Relaxed crystal structures

UHfTa2C4 (R3m), relaxed in r2SCAN:
{"group": "R3m", "cell": {"a": 3.224, "c": 32.861}, "sites": [["U", "3a", 0, 0, 0], ["Hf", "3a", 0, 0, 0.2447], ["Ta", "3a", 0, 0, 0.4982], ["Ta", "3a", 0, 0, 0.7533], ["C", "3a", 0, 0, 0.1262], ["C", "3a", 0, 0, 0.3829], ["C", "3a", 0, 0, 0.6189], ["C", "3a", 0, 0, 0.8692]]}

TaVGeC (P-3m1), relaxed in r2SCAN:
{"group": "P-3m1", "cell": {"a": 3.129, "c": 12.25}, "sites": [["Ta", "2d", "1/3", "2/3", 0.0985], ["V", "2d", "1/3", "2/3", 0.417], ["Ge", "2d", "1/3", "2/3", 0.7346], ["C", "1a", 0, 0, 0], ["C", "1b", 0, 0, 0.5]]}

ZrTa2C (Cmmm), relaxed in r2SCAN:
{"group": "Cmmm", "cell": {"a": 4.834, "b": 8.729, "c": 3.083}, "sites": [["Zr", "2a", 0, 0, 0], ["Ta", "4j", 0, 0.3296, 0.5], ["C", "2b", 0.5, 0, 0]]}

Ta3C (Cmmm), relaxed in r2SCAN:
{"group": "Cmmm", "cell": {"a": 4.735, "b": 8.604, "c": 2.978}, "sites": [["Ta", "2a", 0, 0, 0], ["Ta", "4j", 0, 0.3262, 0.5], ["C", "2b", 0.5, 0, 0]]}
